Relaxed structures: amorphous Ge22Sb6Te72

A learned potential made each cell by melting and quenching, and set its density. DFT then relaxed only the atoms.

A cell of the glass (Ge18Sb4Te58), relaxed in r2SCAN-D3:
80
Lattice="14.1017 0 0 0 14.1017 0 0 0 14.1017" pbc="T T T"
Te 1.562 6.931 0.296
Te 1.301 3.244 0.456
Te 6.383 12.676 0.769
Ge 9.263 1.898 0.971
Te 10.191 10.473 1.126
Te 4.475 0.399 1.618
Te 0.419 10.007 1.557
Te 4.405 4.535 1.659
Te 9.232 4.39 1.914
Te 0.549 12.822 2.054
Ge 11.932 13.408 2.134
Ge 6.318 2.458 2.208
Te 13.173 5.57 2.24
Te 6.719 8.379 2.287
Ge 12.175 9.67 2.697
Te 8.7 0.223 2.987
Te 4.344 9.745 2.954
Te 12.581 1.766 3.131
Te 11.601 7.275 3.674
Te 2.036 2.651 3.816
Ge 0.657 4.944 4.284
Te 8.432 9.207 4.301
Ge 10.38 1.678 4.446
Te 11.553 11.544 4.544
Te 9.486 4.136 4.665
Te 1.859 11.667 4.733
Te 2.398 6.754 4.824
Sb 4.194 14.065 4.949
Te 6.422 1.932 5.043
Ge 5.085 10.055 5.477
Te 6.362 12.357 5.546
Ge 13.685 12.109 6.023
Te 5.483 4.266 6.198
Te 13.119 4.317 6.237
Te 6.704 8.16 6.244
Sb 2.897 3.199 6.511
Te 13.646 0.579 6.564
Te 10.933 0.802 6.883
Te 2.957 10.197 6.993
Ge 1.553 7.521 7.297
Te 11.348 7.48 7.482
Te 3.181 0.584 7.56
Te 9.203 11.214 7.596
Te 13.703 10.696 8.195
Te 0.885 4.776 8.259
Te 4.019 6.921 8.335
Te 8.919 4.41 8.412
Ge 11.216 9.799 8.528
Te 8.103 1.041 8.764
Ge 7.995 12.643 9.433
Te 5.478 11.993 9.636
Te 5.732 2.367 9.927
Te 11.232 3.901 9.874
Te 7.793 8.371 9.853
Te 7.249 5.6 10.179
Sb 1.675 2.027 10.316
Te 12.841 13.753 10.336
Sb 11.44 6.716 10.373
Te 3.908 8.577 10.549
Te 0.105 6.557 10.765
Ge 5.193 0.035 11.048
Te 3.416 4.087 11.125
Ge 10.55 0.873 11.231
Te 11.49 9.99 11.176
Te 1.269 10.411 11.672
Te 9.107 12.578 11.896
Te 2.804 14.091 12.034
Te 13.878 2.605 12.349
Te 7.507 8.957 12.539
Te 13.693 12.548 12.732
Ge 7.019 13.993 12.723
Ge 13.838 8.278 12.86
Ge 3.633 7.755 13.081
Te 7.502 2.411 13.163
Ge 10.068 8.786 13.195
Te 3.513 10.484 13.398
Te 10.986 6.442 13.547
Ge 3.781 2.661 13.618
Te 11.486 1.214 13.86
Te 5.729 6.288 13.915

A cell of the glass (Ge17Sb6Te57), relaxed in r2SCAN-D3:
80
Lattice="14.1034 0 0 0 14.1034 0 0 0 14.1034" pbc="T T T"
Ge 4.051 5.601 0.121
Te 6.558 4.625 0.246
Ge 12.419 3.35 0.482
Te 10.738 5.345 0.642
Te 2.343 3.935 1.204
Te 4.205 7.791 1.637
Te 3.478 0.833 1.883
Te 8.987 11.721 1.866
Te 8.994 1.851 1.997
Ge 1.563 7.865 2.114
Sb 7.119 13.765 2.4
Sb 11.984 14.046 2.425
Ge 7.275 3.613 2.789
Te 13.119 2.535 2.873
Te 0.097 5.736 2.943
Te 4.158 12.38 2.92
Te 0.215 12.6 3.006
Te 7.197 9.113 3.431
Te 12.83 10.192 3.544
Te 4.345 5.736 3.652
Ge 10.478 11.33 4.007
Te 11.975 7.02 4.056
Te 1.882 9.444 4.2
Te 5.275 2.623 4.346
Te 8.534 5.3 4.368
Ge 6.472 6.94 4.649
Te 10.967 13.648 5.105
Te 2.091 1.698 5.407
Ge 1.563 4.892 5.424
Ge 4.512 13.327 5.427
Te 7.351 13.676 5.352
Te 9.168 9.612 5.675
Te 1.562 7.705 6.303
Te 4.806 10.81 6.428
Te 9.203 2.929 6.522
Ge 6.585 3.095 6.611
Te 13.404 4.139 6.691
Ge 7.291 11.409 6.673
Sb 12.613 6.858 7.03
Te 0.947 11.884 7.023
Sb 13.75 0.321 7.188
Te 6.079 7.421 7.171
Ge 2.935 2.127 7.782
Te 11.337 10.213 7.754
Ge 5.645 4.992 7.912
Te 9.93 6.208 8.146
Te 5.493 1.15 8.215
Te 3.047 4.713 8.216
Te 9.299 0.642 8.276
Te 7.987 11.897 9.182
Ge 10.143 8.507 9.293
Te 11.762 0.372 9.41
Te 1.228 1.125 9.469
Te 1.267 8.959 9.818
Sb 1.438 11.908 9.811
Te 4.248 11.587 9.937
Te 13.712 6.353 9.998
Te 6.835 4.674 10.177
Te 7.807 9.348 10.197
Ge 5.928 2.304 10.666
Te 12.333 3.991 10.842
Te 11.738 8 11.518
Te 3.539 6.364 11.791
Te 3.69 2.23 12.014
Sb 10.198 5.588 12.015
Te 10.4 11.571 12.035
Te 7.85 1.501 12.09
Ge 2.326 8.632 12.193
Ge 3.799 10.63 12.308
Te 13.633 0.247 12.858
Te 0.325 3.928 12.982
Te 6.629 13.122 13.175
Te 11.161 1.479 13.251
Te 2.217 12.416 13.384
Ge 4.142 0.09 13.532
Te 10.013 9.29 13.609
Te 12.589 11.937 13.725
Te 5.818 10.343 13.814
Te 7.7 7.141 13.93
Te 0.453 8.725 14.026

A cell of the glass (Ge18Sb4Te58), relaxed in r2SCAN-D3:
80
Lattice="14.1017 0 0 0 14.1017 0 0 0 14.1017" pbc="T T T"
Te 13.669 0.868 0.041
Ge 3.232 3.636 0.081
Te 8.958 7.441 0.087
Te 10.682 3.545 0.183
Sb 5.389 5.244 0.236
Te 0.838 4.957 0.291
Te 11.854 10.909 0.366
Te 8.019 11.332 0.773
Te 6.669 2.909 1.183
Sb 10.994 0.924 1.368
Sb 3.958 8.865 1.378
Ge 10.749 8.77 1.513
Ge 0.437 2.761 1.702
Te 6.719 9.03 1.884
Te 2.94 2.225 2.278
Te 1.18 12.515 2.265
Te 12.509 7.035 2.416
Te 0.307 9.045 2.584
Te 4.354 6.219 2.656
Te 5.291 13.294 2.87
Ge 9.519 12.389 3.325
Te 12.762 3.038 3.549
Ge 7.247 3.492 3.651
Ge 13.263 11.413 3.715
Te 9.823 9.706 3.786
Ge 3.151 12.148 3.896
Te 8.08 5.951 3.968
Te 9.254 1.9 4.233
Te 3.806 9.602 4.271
Te 1.764 5.638 4.499
Te 7.061 12.394 4.797
Te 0.512 1.367 5.081
Ge 1.387 8.423 5.097
Te 5.531 2.512 5.435
Te 10.778 13.114 5.665
Ge 7.484 0.793 5.809
Te 0.32 11.232 6.19
Te 2.472 13.234 6.151
Te 12.435 8.939 6.414
Te 8.529 5.536 6.609
Te 11.399 5.591 6.804
Te 0.63 5.249 6.982
Te 5.252 5.659 6.95
Sb 10.193 10.773 7.131
Te 13.062 1.072 7.289
Te 5.774 8.332 7.688
Te 5.096 12.529 7.9
Te 3.046 2.446 8.143
Te 3.017 8.751 8.115
Ge 2.915 6.086 8.16
Te 8.431 0.791 8.263
Te 13.704 8.293 8.839
Te 7.715 12.295 8.937
Te 10.963 4.153 9.121
Te 11.559 11.964 9.268
Te 0.473 1.923 9.524
Te 9.639 8.483 9.606
Ge 1.871 11.339 9.877
Te 6.858 3.262 10.093
Ge 11.909 9.592 10.238
Te 3.766 13.23 10.214
Ge 4.202 3.138 10.371
Ge 9.867 6.077 10.63
Te 11.516 1.237 10.661
Te 3.291 5.547 10.742
Te 7.28 5.846 11.136
Te 6.62 10.198 11.248
Te 0.243 4.18 11.562
Te 0.061 12.406 11.638
Ge 2.754 10.207 11.988
Te 4.713 8.443 12.138
Ge 13.121 10.134 12.34
Te 3.392 1.688 12.441
Te 7.052 0.296 12.517
Ge 12.441 2.663 12.559
Te 0.926 8.431 12.715
Te 11.29 6.447 12.818
Ge 6.18 11.981 13.122
Te 9.603 13.509 13.264
Te 3.704 11.808 14.029

A cell of the glass (Ge18Sb4Te58), relaxed in r2SCAN-D3:
80
Lattice="14.1017 0 0 0 14.1017 0 0 0 14.1017" pbc="T T T"
Te 0.879 11.026 0.002
Te 9.434 11.361 0.049
Ge 11.851 5.85 0.209
Ge 5.068 11.799 0.929
Ge 3.68 6.938 1.118
Te 0.286 1.586 1.541
Ge 0.528 8.738 1.451
Te 9.593 5.491 1.554
Te 8.634 8.089 1.577
Te 2.793 12.819 1.802
Te 13.845 5.818 1.954
Te 6.007 1.987 2.07
Te 13.011 13.303 2.122
Ge 5.448 4.518 2.269
Te 2.877 4.618 2.358
Te 12.371 9.715 2.481
Te 10.507 2.455 2.824
Te 6.276 10.78 3.017
Te 2.66 8.986 3.108
Ge 4.269 0.308 3.445
Sb 8.347 0.513 3.483
Te 6.722 5.953 3.95
Te 0.539 2.327 4.173
Te 12.647 5.815 4.394
Te 10.001 12.36 4.451
Sb 12.188 0.285 4.597
Ge 12.29 8.427 4.705
Te 5.996 12.867 4.822
Sb 9.641 4.068 5.044
Te 2.125 7.276 5.215
Te 2.871 1.319 5.422
Te 9.729 8.594 5.366
Te 1.494 11.265 5.572
Te 7.761 2.044 5.754
Te 4.626 4.762 6.032
Ge 0.274 9.015 5.96
Te 6.377 8.629 6.155
Te 13.425 12.616 6.617
Te 11.729 3.18 6.91
Te 10.247 12.464 7.274
Ge 6 6.429 7.522
Te 2.196 4.666 7.646
Ge 9.884 7.509 7.734
Te 8.369 5.368 8.008
Te 12.281 6.437 7.957
Te 3.807 12.833 8.224
Te 8.189 13.995 8.309
Te 13.533 8.896 8.431
Te 6.887 10.251 8.39
Te 4.724 1.299 8.615
Te 0.44 1.956 8.933
Te 2.552 7.128 9.006
Te 10.676 2.394 9.363
Ge 9.087 9.206 9.449
Te 13.488 13.612 9.668
Te 5.073 6.56 9.933
Ge 2.679 1.753 10.226
Te 2.238 10.175 10.259
Te 11.068 10.805 10.289
Te 7.281 12.513 10.532
Te 6.911 2.624 10.752
Sb 10.642 4.837 10.828
Ge 4.179 11.991 10.757
Te 2.818 3.913 11.603
Te 8.044 8.091 11.561
Ge 9.587 12.39 11.782
Te 2.581 13.918 11.965
Te 10.407 0.726 12.369
Te 13.015 13.888 12.47
Te 8.623 3.875 12.572
Ge 5.046 3.062 12.652
Te 12.568 3.944 12.694
Ge 2.486 9.527 12.724
Te 12.024 8.017 12.866
Te 1.779 7.066 13.245
Ge 9.631 8.886 13.436
Te 4.991 9.683 13.502
Te 6.324 13.637 13.711
Te 5.795 5.397 13.829
Ge 4.139 1.08 14.029

A cell of the glass (Ge17Sb6Te57), relaxed in r2SCAN-D3:
80
Lattice="14.1034 0 0 0 14.1034 0 0 0 14.1034" pbc="T T T"
Te 8.738 7.644 0.047
Ge 13.855 9.261 0.007
Sb 5.471 4.446 0.24
Ge 2.306 12.294 0.194
Te 4.335 1.853 0.556
Te 2.178 9.75 0.701
Sb 7.798 13.269 0.789
Te 0.311 2.495 1.059
Te 11.205 4.806 1.64
Te 5.182 7.549 1.63
Te 6.247 11.05 1.725
Te 12.052 8.882 1.836
Te 7.257 3.912 2.401
Te 2.73 6.499 2.428
Te 10.538 1.603 2.63
Te 9.833 12.878 2.61
Te 13.695 12.931 2.615
Te 2.306 13.373 2.605
Te 13.922 4.637 3.077
Ge 6.69 6.284 3.341
Te 8.715 7.918 3.4
Te 13.451 10.168 3.886
Te 12.502 1.024 4.527
Te 2.27 3.728 4.468
Te 5.902 13.846 4.59
Te 13.4 7.353 4.828
Ge 3.377 7.463 4.811
Te 4.338 9.954 4.942
Te 9.981 4.595 5.014
Te 5.436 5.997 5.622
Sb 7.44 3.177 5.708
Te 8.595 0.57 5.877
Ge 8.564 8.359 5.939
Te 9.836 10.582 6.331
Te 4.861 1.542 6.374
Te 1.428 7.29 6.561
Ge 6.283 9.192 6.604
Te 0.586 11.437 6.571
Ge 1.296 3.213 6.826
Te 0.952 0.518 6.948
Te 10.933 1.988 6.988
Te 13.181 4.603 7.113
Te 9.564 6.276 7.183
Te 7.386 11.447 7.509
Ge 2.931 10.06 7.66
Te 4.385 12.386 8.153
Te 3.16 4.469 8.33
Ge 12.839 0.66 8.364
Te 7.304 3.988 8.49
Te 5.031 8.25 8.708
Te 12.507 8.447 8.717
Ge 6.08 1.714 8.852
Ge 13.746 10.738 8.887
Ge 13.296 4.52 9.683
Te 12.093 12.608 9.681
Te 8.597 8.208 9.954
Te 7.729 14.098 10.005
Ge 6.513 10.104 10.052
Te 1.623 5.798 10.28
Te 1.73 10.116 10.372
Sb 2.648 12.902 10.351
Te 13.59 2.054 10.515
Te 10.072 1.421 10.556
Te 4.081 1.714 10.582
Te 10.993 5.338 10.681
Sb 11.567 8.078 11.358
Te 7.173 4.38 11.98
Ge 7.428 6.995 11.965
Te 5.354 8.602 12.336
Ge 5.769 0.709 12.445
Te 4.413 12.309 12.546
Te 8.585 11.682 12.609
Te 2.943 5.145 12.775
Te 13.816 7.014 12.807
Te 12.608 11.171 12.829
Te 0.315 13.304 12.932
Ge 2.177 2.522 13.095
Te 10.592 1.302 13.476
Sb 12.338 3.61 13.5
Ge 7.265 9.809 13.802

A cell of the glass (Ge18Sb4Te58), relaxed in r2SCAN-D3:
80
Lattice="14.1017 0 0 0 14.1017 0 0 0 14.1017" pbc="T T T"
Te 12.073 2.57 0.139
Te 1.537 0.672 0.23
Te 7.498 1.77 0.151
Ge 4.237 13.722 0.545
Te 8.398 7.073 0.873
Te 3.022 11.383 1.329
Te 7.106 12.141 1.332
Ge 11.114 11.009 1.388
Ge 5.371 10.235 1.511
Te 13.713 11.063 1.531
Te 10.442 13.531 1.561
Te 12.285 6.575 1.727
Te 2.533 7.926 1.832
Te 5.966 5.265 2.193
Te 1.511 5.487 2.381
Ge 10.046 7.384 2.855
Te 1.336 0.54 3.122
Te 3.752 3.868 3.089
Te 9.82 2.378 3.535
Te 10.038 9.904 3.526
Te 13.942 2.791 3.845
Te 5.879 9.14 3.869
Ge 3.303 8.719 4.248
Te 4.484 13.563 4.221
Ge 7.46 1.24 4.331
Te 13.901 9.42 4.778
Te 12.32 12.886 4.774
Ge 11.84 1.378 4.858
Te 8.886 6.294 4.889
Te 2.095 10.891 5.1
Te 8.408 12.894 5.072
Te 12.849 5.603 5.327
Te 5.116 3.443 6.11
Te 2.948 6.923 6.137
Sb 5.889 11.991 6.087
Te 1.261 1.097 6.329
Ge 3.953 1.061 6.317
Ge 9.591 3.689 6.311
Ge 0.39 7.403 6.318
Sb 10.811 7.123 6.842
Te 7.503 2.101 6.982
Te 8.812 9.551 7.094
Te 11.45 11.941 7.242
Te 11.568 2.176 7.328
Te 6.519 7.979 7.384
Ge 9.308 13.671 7.579
Te 1.285 12.908 7.999
Te 5.263 13.773 8.298
Te 9.56 5.269 8.519
Te 13.666 8.043 8.73
Te 7.639 12.34 9.207
Te 13.083 13.841 9.197
Te 2.383 5.156 9.286
Te 3.146 9.741 9.558
Te 10.019 9.839 9.689
Te 5.77 8.762 9.983
Ge 1.734 7.534 10.099
Te 2.552 1.306 10.287
Te 6.166 3.139 10.376
Te 14.017 1.993 10.731
Te 10.091 2.407 10.709
Te 8.713 7.741 10.877
Ge 3.645 3.571 10.96
Te 10.079 13.875 11.518
Te 0.627 11.639 11.604
Te 11.417 6.083 11.658
Te 6.829 5.264 11.972
Te 4.663 12.874 12.023
Ge 3.057 10.636 12.472
Te 0.973 7.759 12.57
Sb 7.088 11.403 12.672
Te 13.873 5.272 12.88
Te 10.393 9.983 13.176
Sb 9.556 3.582 13.277
Te 5.783 8.935 13.317
Ge 11.792 0.083 13.531
Te 3.407 3.898 13.533
Ge 13.917 12.843 13.718
Ge 10.777 7.41 13.818
Ge 5.978 3.894 14.063
